Relaxed structures: amorphous Si78B22 oxynitride with 70% N

A learned potential made each cell by melting and quenching, and DFT then relaxed it at 0 K.

A cell of the glass, with its volume free (B9N41O18Si33), relaxed in r2SCAN+rVV10:
101
Lattice="10.4345 0 0 0 10.4345 0 0 0 10.4345" pbc="T T T"
O 8.059 7.639 0.144
Si 6.612 8.439 0.065
O 4.174 10.359 0.318
N 7.273 4.48 0.402
Si 3.756 7.126 0.446
N 6.418 1.829 0.525
Si 8.814 5.137 0.539
Si 5.933 0.193 0.661
O 9.626 0.582 0.768
Si 5.534 4.594 0.891
N 2.358 1.33 1.097
O 4.692 5.933 1.14
B 9.111 7.614 1.127
Si 1.864 2.967 1.308
O 6.508 9.266 1.475
N 9.973 8.624 1.615
B 5.631 2.157 1.706
N 9.25 6.257 1.71
B 9.883 10.089 1.737
Si 3.635 0.468 1.845
O 0.252 3.243 1.769
O 3.068 7.719 1.816
N 5.142 3.434 2.084
N 5.18 0.942 2.29
N 2.384 3.842 2.751
B 2.721 8.456 2.922
N 3.253 9.791 3.019
N 10.198 10.343 3.152
Si 0.759 3.616 3.321
Si 0.099 8.611 3.341
Si 3.962 3.547 3.387
Si 9.1 6.052 3.403
O 7.593 5.426 3.5
B 10.047 1.202 3.835
N 1.664 7.983 3.915
N 10.353 4.958 4.043
O 8.767 1.751 4.06
N 9.316 7.624 4.071
N 0.721 2.096 4.169
Si 3.843 0.355 4.328
N 3.593 2.084 4.277
N 4.851 4.717 4.257
Si 6.589 4.801 4.634
B 4.77 6.003 4.931
O 3.901 7.049 4.876
O 7.153 8.861 4.888
O 5.105 10.19 5.027
Si 2.086 1.805 5.186
B 8.424 2.474 5.183
B 0.632 5.486 5.175
N 7.545 3.624 5.396
Si 2.356 7.162 5.419
Si 8.57 8.331 5.428
N 2.602 0.192 5.49
N 2.053 5.334 5.522
N 6.034 6.082 5.617
O 0.102 6.468 5.976
Si 6.19 9.577 5.966
N 9.384 9.629 6.197
N 8.92 2.13 6.539
N 1.765 2.697 6.63
O 6.925 0.391 6.693
N 8.191 7.22 6.713
Si 2.26 4.336 6.92
Si 2.626 9.725 6.917
Si 8.51 0.526 6.976
Si 6.534 6.924 6.965
N 2.375 8.021 6.959
Si 8.077 3.567 7.075
N 5.773 8.413 7.151
Si 9.598 6.546 7.309
N 1.196 0.031 7.539
N 9.127 4.851 7.639
Si 10.228 9.461 7.732
N 3.764 4.225 7.791
O 3.953 9.947 7.918
Si 1.501 1.645 7.982
N 6.724 3.348 8.103
Si 5.423 4.475 8.247
N 1.161 4.828 8.162
O 6.108 5.947 8.21
N 0.019 7.789 8.29
N 9.111 0.071 8.526
B 10.218 4.65 8.547
Si 5.156 9.066 8.609
Si 1.721 7.948 8.822
N 2.983 1.683 8.905
O 0.439 1.982 9.189
Si 3.501 3.271 9.29
N 6.388 9.867 9.52
O 8.541 2.477 9.64
Si 9.52 1.205 9.71
Si 6.994 2.985 9.815
N 5.062 3.835 9.844
Si 1.498 5.21 9.809
N 2.379 6.663 9.842
N 1.984 9.322 9.751
N 4.998 7.851 9.916
Si 2.691 0.362 10.012
N 10.153 4.977 9.972
N 2.367 3.903 10.425

A cell of the glass, with its volume free (B10N42O18Si33), relaxed in r2SCAN+rVV10:
103
Lattice="10.3769 0 0 0 10.3769 0 0 0 10.3769" pbc="T T T"
N 3.562 3.055 0.07
N 0.954 4.34 0.104
O 0.443 1.885 0.229
B 9.522 7.283 0.218
Si 4.056 1.468 0.625
N 10.228 9.872 0.625
O 8.428 7.878 0.806
N 0.11 6.73 1.108
N 7.422 10.261 1.096
O 2.599 0.835 1.248
N 6.829 4.532 1.374
N 4.432 7.074 1.406
Si 8.747 9.282 1.511
N 5.487 1.884 1.56
Si 8.493 3.911 1.569
Si 0.584 5.115 1.582
Si 1.341 10.131 1.603
O 8.188 2.336 1.708
Si 7.062 1.215 2.047
N 2.085 8.626 2.041
Si 5.654 3.568 2.102
N 1.914 5.782 2.411
Si 1.055 7.287 2.426
N 4.109 4.229 2.524
Si 3.58 5.814 2.488
Si 3.716 8.226 2.526
N 9.764 4.346 2.617
O 0.489 0.188 2.91
O 4.31 9.633 3.078
N 8.582 8.966 3.204
N 7.417 0.773 3.653
N 5.885 3.543 3.8
N 3.771 6.958 3.767
B 4.503 3.832 3.883
N 0.147 7.358 3.877
B 7.587 9.739 3.92
B 9.168 7.895 3.963
O 1.241 3.546 4.116
Si 0.715 0.637 4.424
N 2.425 1.061 4.386
Si 9.897 3.692 4.384
Si 3.7 10.272 4.499
N 8.139 3.376 4.588
N 9.959 1.823 4.837
B 6.806 3.773 4.844
Si 8.238 1.702 4.867
Si 2.332 2.696 4.87
O 4.996 0.681 5.032
N 3.744 3.583 5.05
O 6.894 9.219 4.967
N 8.571 7.272 5.13
Si 10.153 6.556 5.404
Si 4.071 7.368 5.388
N 3.174 8.872 5.425
O 5.666 7.134 5.596
O 0.651 9.878 5.611
N 10.014 4.886 5.729
Si 7.128 7.827 5.796
N 6.2 4.096 6.154
Si 5.831 0.736 6.427
N 7.546 1.068 6.397
Si 1.694 8.871 6.379
O 1.96 2.36 6.516
Si 4.681 3.441 6.463
N 0.711 7.408 6.679
O 3.497 6.644 6.795
O 4.995 1.976 7.115
B 9.418 4.603 7.188
N 5.349 9.84 7.438
N 8.642 3.246 7.5
Si 7.184 4.155 7.545
N 7.297 8.21 7.462
N 8.072 5.586 7.565
Si 1.408 0.994 7.725
Si 8.605 1.562 7.73
B 2.519 3.019 7.674
N 3.594 3.944 7.723
N 2.355 9.92 7.755
N 10.165 0.792 8.077
B 6.464 9.166 8.066
N 0.087 4.921 8.236
Si 0.447 6.619 8.231
Si 3.354 6.8 8.401
Si 7.904 6.986 8.501
Si 4.001 9.743 8.525
N 1.987 2.241 8.698
N 6.145 3.959 9.008
O 1.87 6.865 8.973
N 9.502 7.287 9.149
N 4.224 8.102 9.091
Si 4.42 4 9.243
N 8.182 1.022 9.385
O 6.662 9.431 9.406
O 4.153 5.703 9.474
B 10.129 4.542 9.606
N 6.681 6.574 9.736
O 4.254 0.41 9.765
Si 9.867 0.767 9.857
B 7.356 0.04 10.025
Si 7.129 4.926 10.112
Si 1.734 2.873 10.225
Si 5.1 7.082 10.206
N 8.828 4.479 10.29

A cell of the glass, with its volume free (B9N41O16Si32), relaxed in r2SCAN+rVV10:
98
Lattice="10.1653 0 0 0 10.1653 0 0 0 10.1653" pbc="T T T"
Si 5.067 1.919 0.219
Si 0.101 7.947 0.38
N 1.085 9.438 0.356
N 8.76 1.227 0.48
Si 4.073 4.577 0.559
B 0.011 1.64 0.747
N 2.37 4.304 0.79
N 6.607 7.005 0.849
O 0.783 6.598 0.925
Si 7.37 8.508 0.945
Si 4.735 9.549 1.011
N 3.922 0.915 1.053
N 6.307 2.273 1.41
N 8.933 8.362 1.483
N 5.435 4.619 1.647
Si 7.524 1.111 1.726
Si 1.589 5.463 1.844
O 3.967 8.384 1.785
N 6.41 9.683 1.789
N 0.532 1.462 2.103
Si 1.266 9.994 2.053
B 6.048 3.436 2.224
Si 6.435 5.929 2.195
O 7.949 5.505 2.644
Si 3.604 1.253 2.681
N 0.457 4.386 2.688
N 2.803 6.075 2.721
O 0.69 8.614 2.734
B 9.492 8.545 2.785
Si 3.846 7.24 3.003
N 2.512 0.008 3.136
Si 1.168 2.814 3.096
N 2.947 2.655 3.328
N 5.554 6.847 3.274
N 7.842 0.786 3.382
O 6.387 3.48 3.535
Si 9.213 4.958 3.541
N 4.815 0.585 3.687
Si 6.332 10.101 3.666
N 8.991 8.811 4.126
B 8.788 0.114 4.334
N 8.68 3.527 4.417
Si 3.525 9.699 4.414
B 7.288 3.097 4.489
N 9.713 6.358 4.584
N 3.863 8.056 4.586
N 0.996 2.473 4.775
Si 5.542 7.559 4.782
B 9.647 7.785 4.986
N 6.326 9.075 5.025
Si 2.702 2.162 5.059
N 9.237 0.785 5.526
O 1.585 5.271 5.51
O 6.755 2.361 5.559
Si 9.632 2.58 5.647
N 3.118 0.542 5.731
B 0.318 5.767 5.661
O 6.236 6.448 5.76
N 3.384 3.27 6.158
N 0.133 8.26 6.266
B 6.513 9.285 6.476
Si 2.041 4.127 6.581
Si 9.425 9.71 6.699
O 0.713 3.235 7.015
N 8.612 3.368 6.984
N 9.973 5.739 7.029
N 7.863 8.956 6.973
Si 7.043 2.853 7.108
Si 5.789 5.794 7.164
O 4.197 6.259 7.219
Si 3.884 0.355 7.251
N 5.819 4.09 7.431
N 5.435 9.558 7.426
O 4.564 1.736 7.704
Si 0.374 7.197 7.657
Si 4.234 3.33 7.818
Si 9.718 4.248 7.878
N 9.865 0.243 8.227
O 7.323 1.567 8.163
N 2.598 4.406 8.234
O 2.624 0.068 8.312
O 1.915 7.127 8.254
Si 7.91 7.935 8.348
Si 3.125 6.06 8.43
N 6.59 6.782 8.361
B 5.866 9.613 8.884
Si 8.373 0.661 9.033
N 9.515 7.641 8.966
Si 1.236 0.372 9.151
N 7.368 9.231 9.43
N 10.082 4.353 9.461
N 4.468 3.27 9.638
O 5.647 0.604 9.655
Si 1.396 3.658 9.692
Si 5.545 6.985 9.717
O 4.979 8.632 9.697
N 4.145 6.068 9.811
N 1.061 1.928 9.854

A cell of the glass, with its volume free (B9N41O18Si33), relaxed in r2SCAN+rVV10:
101
Lattice="10.6831 0 0 0 10.6831 0 0 0 10.6831" pbc="T T T"
Si 4.532 0.891 0.141
N 9.761 5.418 0.2
N 3.082 8.317 0.204
N 0.721 9.789 0.298
N 2.816 0.576 0.42
B 8.824 4.326 0.428
B 0.489 8.376 0.518
O 7.984 9.244 0.499
O 6.991 6.878 0.602
Si 7.377 0.047 0.767
N 1.593 4.651 1.1
N 5.719 0.11 1.281
Si 1.178 0.5 1.271
O 8.492 1.027 1.353
Si 0.34 5.802 1.362
N 0.37 2.042 1.491
B 3.337 8.222 1.602
N 0.192 7.56 1.659
N 8.861 3.833 1.788
Si 9.393 2.204 2.085
Si 1.511 3.233 2.085
O 3.53 7.043 2.309
Si 6.871 7.011 2.252
N 3.513 9.451 2.397
O 2.965 2.508 2.451
Si 5.155 9.888 2.639
N 5.923 8.349 2.707
N 1.153 10.494 2.798
N 8.427 6.742 2.87
Si 8.833 5.016 3.086
Si 10.009 7.41 3.112
N 10.526 5.617 3.19
N 5.841 5.869 3.189
B 2.439 9.974 3.2
Si 4.761 7.222 3.417
N 9.145 2.061 3.712
N 6.396 2.721 3.792
B 2.861 3.044 3.787
N 1.586 3.744 3.775
Si 6.319 4.462 4.156
N 5.032 10.681 4.195
N 10.586 8.451 4.329
B 7.89 2.743 4.363
N 8.024 4.348 4.366
Si 0.642 10.077 4.38
Si 5.202 1.716 4.549
Si 0.721 4.933 4.571
N 2.379 9.923 4.635
N 3.836 2.853 4.749
O 4.297 7.95 4.801
B 9.3 1.316 4.921
O 10.293 0.362 5.184
Si 3.974 9.571 5.163
O 1.323 6.286 5.274
N 8.167 1.844 5.671
O 10.418 4.396 5.743
N 5.598 4.749 5.728
Si 0.386 7.566 5.728
N 5.446 1.902 6.239
Si 4.569 3.409 6.272
O 9.676 7.187 6.432
O 1.279 8.526 6.621
Si 6.977 1.565 6.826
N 6.955 7.422 6.847
Si 6.395 5.712 6.88
N 3.964 9.588 6.851
Si 10.677 4.251 7.339
O 6.973 0.013 7.4
O 1.469 3.784 7.495
N 7.951 5.212 7.478
Si 8.472 6.89 7.452
Si 2.646 8.609 7.503
N 2.888 1.597 7.564
N 3.931 4.1 7.721
Si 3.514 0.184 7.999
O 9.663 3.216 8.037
B 6.117 7.574 8.042
N 6.985 2.628 8.178
O 10.59 5.629 8.233
N 5.449 6.29 8.219
N 2.918 7.095 8.181
Si 2.665 3.023 8.263
Si 8.192 3.801 8.377
Si 3.899 5.668 8.422
N 2.333 9.779 8.67
Si 6.266 10.273 8.774
N 8.767 7.373 9.121
N 6.371 8.601 9.097
N 4.776 0.233 9.222
Si 10.136 6.439 9.558
Si 6.769 2.449 9.841
Si 2.467 7.081 9.848
O 7.214 0.67 9.895
O 2.398 3.226 9.907
N 3.149 5.522 10.009
N 7.956 3.704 10.131
N 0.788 7.361 10.092
Si 7.537 7.974 10.196
Si 2.324 9.794 10.308
B 2.406 4.444 10.548
O 5.352 2.375 10.65

A cell of the glass, with its volume free (B9N41O18Si33), relaxed in r2SCAN+rVV10:
101
Lattice="10.3314 0 0 0 10.3314 0 0 0 10.3314" pbc="T T T"
Si 3.098 5.251 0.002
N 5.804 5.937 0.003
N 8.946 10.321 0.023
N 3.114 1.394 0.059
N 4.333 4.001 0.082
O 1.511 7.15 0.149
B 5.607 4.535 0.378
N 7.038 8.41 0.434
Si 3.104 2.963 0.648
N 1.387 9.735 0.701
N 6.801 3.866 1.043
Si 2.94 0.076 1.23
B 6.981 2.327 1.204
Si 6.453 6.987 1.182
Si 8.449 9.107 1.164
O 10.247 5.294 1.364
Si 1.088 8.19 1.381
N 4.185 9.32 1.359
N 9.704 7.935 1.51
O 3.002 5.781 1.569
N 7.696 6.099 1.899
Si 9.286 6.411 2.102
N 3.094 3.183 2.333
B 7.355 4.681 2.325
N 7.312 1.57 2.434
B 4.476 8.502 2.415
N 5.336 7.295 2.454
N 8.567 3.882 2.793
Si 2.751 4.753 2.797
N 7.992 9.503 2.77
N 2.682 0.697 2.865
N 1.769 8.027 2.905
B 7.019 0.209 2.973
N 6.282 4.747 3.447
Si 10.101 4.103 3.471
O 1.286 4.671 3.487
Si 3.516 2.056 3.585
Si 8.324 2.419 3.609
O 5.117 2.4 3.706
Si 5.406 6.159 3.746
N 0.16 9.951 3.673
O 9.592 5.906 3.798
Si 1.866 9.812 3.806
N 3.894 8.661 3.919
O 6.104 10.235 3.93
Si 2.83 7.329 4
N 10.052 2.474 4.093
N 3.631 5.625 4.085
Si 8.978 9.37 4.192
Si 6.027 3.435 4.572
Si 0.094 0.942 4.808
Si 4.955 9.604 4.868
O 8.797 7.955 5.012
N 7.463 2.646 5.097
N 3 2.799 5.092
O 5.727 7.013 5.08
O 4.11 0.618 5.152
N 8.8 0.387 5.322
Si 9.012 6.38 5.35
O 2.043 7.327 5.383
N 1.624 0.471 5.456
Si 3.621 4.328 5.607
O 7.736 5.573 5.907
N 5.299 4.208 5.957
Si 2.988 1.322 6.138
Si 7.748 1.402 6.292
B 5.574 7.5 6.375
N 5.309 8.918 6.414
N 10.231 5.948 6.452
Si 1.56 6.38 6.557
O 6.232 0.994 6.698
N 2.389 4.865 6.683
Si 6.54 5.049 6.984
B 1.671 3.711 7.235
N 5.713 6.527 7.438
N 0.266 3.65 7.496
O 2.458 2.57 7.568
Si 5.331 10.243 7.563
N 3.683 0.57 7.678
B 10.134 5.084 7.654
O 1.76 7.35 7.815
N 8.546 1.504 7.894
N 7.175 4.256 8.281
Si 9.955 2.348 8.484
Si 2.561 1.299 8.752
N 0.817 1.096 8.857
N 10.26 5.722 8.949
N 6.461 10.007 8.858
Si 5.043 6.684 8.998
Si 0.732 7.268 9.046
O 10.317 8.692 8.963
O 3.506 6.157 9.085
Si 7.759 0.707 9.278
O 5.026 8.261 9.31
Si 7.645 3.514 9.661
B 6.178 8.916 9.721
Si 0.236 10.098 9.801
N 9.402 3.295 9.866
N 7.043 1.951 10.165
N 1.843 4.046 10.241
Si 0.185 4.547 10.242
